Tetragonal Li2CoSe2 from first principles

Li2CoSe2 was built from Li2VSe2 (P-4m2; itself a randomly generated crystal) by replacing V by Co.

Method
We optimised the atoms and lattice with plane-wave PBEsol in VASP, keeping the symmetry. We then ran r2SCAN+rVV10 (VASP) and the hybrid HSEsol (VASP) on the result. For comparison we relaxed it with the machine-learned potential MACE-MPA-0.

Computing times, on virtual CPUs of a shared Intel Xeon server
Method | k-points | One run
PBEsol (VASP) | 9×9×6 | 2 min on 1 CPU
r2SCAN+rVV10 (VASP) | 9×9×6 | 8.5 min on 2 CPUs
HSEsol (VASP) | 5×5×3 | 4.4 min on 4 CPUs
MACE-MPA-0 | n/a | under 1 s on 1 CPU
One run is the wall time to compute the 5-atom cell from scratch, at fixed geometry with those k-points, plus any analysis of its bands, orbitals and charges, which differs between methods.

The density of states is a broadened average over interpolated bands, and can be 20% or more from the value at the Fermi level itself. Bulk Li2CoSe2 was computed with parallel spins. At its relaxed geometry under PBEsol, the lower of two antiparallel starts ends about 155 meV per magnetic atom lower, so the moment, gap and stability given are not the ground state's.

Properties
Band gap (eV): PBEsol gives 0.00, r2SCAN+rVV10 gives 0.20
Formation energy (eV/atom): PBEsol gives −0.647, MACE-MPA-0 gives −0.681
Spin moment per atom (μB): PBEsol gives 0.52, r2SCAN+rVV10 gives 0.60, HSEsol gives 0.60
Volume per atom (Å³): PBEsol gives 18.91, MACE-MPA-0 gives 20.16
Bulk modulus (GPa): MACE-MPA-0 gives 28
Density of states at E_F (states/eV per atom): PBEsol gives 0.55

It has no band gap in PBEsol, and the states at the Fermi level are mainly Co d. All-electron LDA in the program FLEUR disagrees on the density of states at E_F, giving 0.77 states/eV per atom.

Stability
At 0 K, MACE-MPA-0 finds no imaginary vibration in a supercell of 40 atoms.

Structure
The crystal is tetragonal (P-4m2). Its primitive cell in fractional coordinates:
a, b, c = 3.958, 3.958, 6.037 Å; α, β, γ = 90°, 90°, 90°
Li 0 0 0.5
Li 0 0 0
Co 0.5 0.5 0.5
Se 0.5 0 0.73
Se 0 0.5 0.27